Relaxed structures: I41/amd Mo2N(001) on P-3m1 BaMg2P2(10-11)

4 cells of Mo2N(001) on 2 of BaMg2P2(10-11), with [100] along [1-210]; the film is strained by +2.2% and −0.6% in the plane and +0.5% along its normal. The learned potential PET-MAD placed the film on the substrate, for up to three pairs of terminations. DFT then relaxed up to 6 Å on each side of the interface, with the rest of the substrate held and the rest of the film rigid, and the same atoms of each slab alone.

The interface (14 Ba, 28 Mg, 48 Mo, 24 N and 28 P atoms), relaxed in r2SCAN+rVV10:
142
Lattice="4.35 0 0 0 16.9263 0 0 0 48" pbc="T T F"
Mg 0.001 3.185 7.25
Mg 2.176 11.648 7.25
P 2.177 4.409 7.644
P 0.002 12.872 7.644
Ba 0.003 6.896 7.753
Ba 2.178 15.359 7.753
P 0 0.82 8.094
P 2.175 9.283 8.094
Mg 2.177 1.991 8.918
Mg 0.001 10.454 8.918
Mg 2.175 4.851 10.231
Mg 0 13.314 10.231
P 4.349 6.1 10.985
P 2.175 14.563 10.985
Ba 0 0.071 11.237
Ba 2.175 8.535 11.237
P 2.174 2.526 11.45
P 4.349 10.989 11.45
Mg 0 3.758 12.195
Mg 2.175 12.221 12.195
Mg 0 6.539 13.617
Mg 2.175 15.002 13.617
P 2.175 7.778 14.404
P 0 16.241 14.404
Ba 2.175 1.755 14.593
Ba 0 10.219 14.593
P 0 4.196 14.782
P 2.175 12.66 14.782
Mg 2.175 5.435 15.568
Mg 0 13.898 15.568
Mg 2.175 8.216 16.99
Mg 0 16.679 16.99
P 2.175 0.991 17.777
P 0 9.455 17.777
Ba 0 3.432 17.966
Ba 2.175 11.896 17.966
P 2.175 5.873 18.155
P 0 14.336 18.155
Mg 0 7.112 18.942
Mg 2.175 15.575 18.942
Mg 2.175 1.43 20.364
Mg 0 9.893 20.364
P 0 2.668 21.151
P 2.175 11.131 21.151
Ba 2.175 5.109 21.34
Ba 0 13.572 21.34
P 0 7.55 21.528
P 2.175 16.013 21.528
Mg 0 0.326 22.315
Mg 2.175 8.789 22.315
Mg 0 3.107 23.737
Mg 2.175 11.57 23.737
P 2.2 4.337 24.556
P 4.325 12.802 24.56
Ba 0.013 6.776 24.747
Ba 2.162 15.242 24.745
P 0.025 0.767 24.876
P 2.149 9.23 24.876
Mg 2.214 1.983 25.667
Mg 4.31 10.447 25.666
Mg 2.317 4.816 27.136
Mg 4.21 13.287 27.141
Ba 1.996 8.358 27.966
Ba 0.17 16.821 27.966
P 0.12 5.908 28.061
P 2.059 14.386 28.079
P 2.378 2.276 28.319
P 4.147 10.745 28.313
Mg 0.261 3.464 28.591
Mg 1.916 11.931 28.587
N 0.752 3.56 30.629
N 1.171 7.81 30.572
N 1.429 12.022 30.623
N 0.953 16.269 30.571
Mo 0.963 5.677 30.737
Mo 1.198 14.133 30.746
Mo 1.102 1.433 30.827
Mo 2.902 3.472 30.755
Mo 3.366 7.639 30.798
Mo 1.063 9.901 30.83
Mo 3.62 11.921 30.758
Mo 3.1 16.105 30.793
Mo 3.161 1.399 32.495
Mo 3.223 5.623 32.51
Mo 3.333 9.857 32.502
Mo 3.292 14.092 32.511
Mo 1.123 3.554 32.669
Mo 1.129 7.75 32.673
Mo 1.071 12.022 32.669
Mo 1.098 16.204 32.668
N 3.331 3.529 32.771
N 3.26 7.759 32.803
N 3.213 11.994 32.775
N 3.35 16.233 32.792
Mo 1.082 1.409 34.632
N 3.281 1.418 34.599
Mo 1.094 5.64 34.625
N 3.269 5.646 34.61
Mo 1.108 9.877 34.627
N 3.259 9.879 34.604
Mo 1.122 14.103 34.623
N 3.29 14.113 34.611
Mo 3.313 3.528 34.866
Mo 3.295 7.761 34.869
Mo 3.275 11.989 34.867
Mo 3.296 16.226 34.866
Mo 1.098 3.528 36.5
Mo 1.098 7.76 36.5
Mo 1.098 11.991 36.5
Mo 1.098 16.223 36.5
N 1.251 1.413 36.721
Mo 3.392 1.413 36.682
N 1.251 5.644 36.721
Mo 3.392 5.644 36.682
N 1.251 9.876 36.721
Mo 3.392 9.876 36.682
N 1.251 14.107 36.721
Mo 3.392 14.107 36.682
N 1.24 3.524 38.569
N 1.24 7.755 38.569
N 1.24 11.987 38.569
N 1.24 16.218 38.569
Mo 3.362 3.524 38.68
Mo 3.362 7.756 38.68
Mo 3.362 11.987 38.68
Mo 3.362 16.219 38.68
Mo 1.153 1.41 38.817
Mo 1.153 5.641 38.817
Mo 1.153 9.873 38.817
Mo 1.153 14.104 38.817
Mo 3.448 1.407 40.497
Mo 3.448 5.639 40.497
Mo 3.448 9.871 40.497
Mo 3.448 14.102 40.497
Mo 1.095 3.533 40.558
Mo 1.095 7.765 40.558
Mo 1.095 11.997 40.558
Mo 1.095 16.228 40.558
N 3.279 3.516 40.839
N 3.279 7.748 40.839
N 3.279 11.98 40.839
N 3.279 16.211 40.839

The strained slab of I41/amd Mo2N(001) alone (48 Mo and 24 N atoms), relaxed in r2SCAN+rVV10:
72
Lattice="4.35 0 0 0 16.9263 0 0 0 24" pbc="T T F"
N 1.113 3.523 6.799
N 1.114 7.755 6.799
N 1.113 11.986 6.799
N 1.113 16.218 6.799
Mo 3.296 3.525 7.093
Mo 3.296 7.756 7.093
Mo 3.296 11.988 7.093
Mo 3.295 16.219 7.093
Mo 1.099 1.408 7.2
Mo 1.1 5.639 7.2
Mo 1.1 9.871 7.2
Mo 1.1 14.102 7.2
Mo 3.265 1.408 8.812
Mo 3.265 5.639 8.812
Mo 3.266 9.871 8.812
Mo 3.266 14.102 8.812
Mo 1.111 3.523 8.965
Mo 1.111 7.755 8.965
Mo 1.111 11.987 8.965
Mo 1.111 16.218 8.965
N 3.282 3.523 9.092
N 3.282 7.755 9.092
N 3.283 11.987 9.092
N 3.282 16.218 9.092
N 3.279 1.408 10.925
N 3.279 5.639 10.925
N 3.279 9.871 10.925
N 3.279 14.103 10.925
Mo 1.102 1.408 10.953
Mo 1.103 5.64 10.953
Mo 1.103 9.871 10.953
Mo 1.103 14.103 10.953
Mo 3.322 3.523 11.178
Mo 3.322 7.755 11.178
Mo 3.322 11.987 11.178
Mo 3.322 16.218 11.178
Mo 1.142 3.524 12.819
Mo 1.142 7.755 12.819
Mo 1.142 11.987 12.819
Mo 1.142 16.218 12.819
N 1.295 1.408 13.041
Mo 3.436 1.408 13.001
N 1.295 5.64 13.041
Mo 3.436 5.64 13.001
N 1.295 9.871 13.041
Mo 3.436 9.871 13.001
N 1.295 14.103 13.041
Mo 3.436 14.103 13.001
N 1.284 3.519 14.888
N 1.284 7.751 14.888
N 1.284 11.982 14.888
N 1.284 16.214 14.888
Mo 3.406 3.519 14.999
Mo 3.406 7.751 14.999
Mo 3.406 11.983 14.999
Mo 3.406 16.214 14.999
Mo 1.197 1.405 15.137
Mo 1.197 5.637 15.137
Mo 1.197 9.868 15.137
Mo 1.197 14.1 15.137
Mo 3.492 1.403 16.816
Mo 3.492 5.634 16.816
Mo 3.492 9.866 16.816
Mo 3.492 14.098 16.816
Mo 1.139 3.529 16.878
Mo 1.139 7.76 16.878
Mo 1.139 11.992 16.878
Mo 1.139 16.224 16.878
N 3.323 3.512 17.159
N 3.323 7.743 17.159
N 3.323 11.975 17.159
N 3.323 16.207 17.159
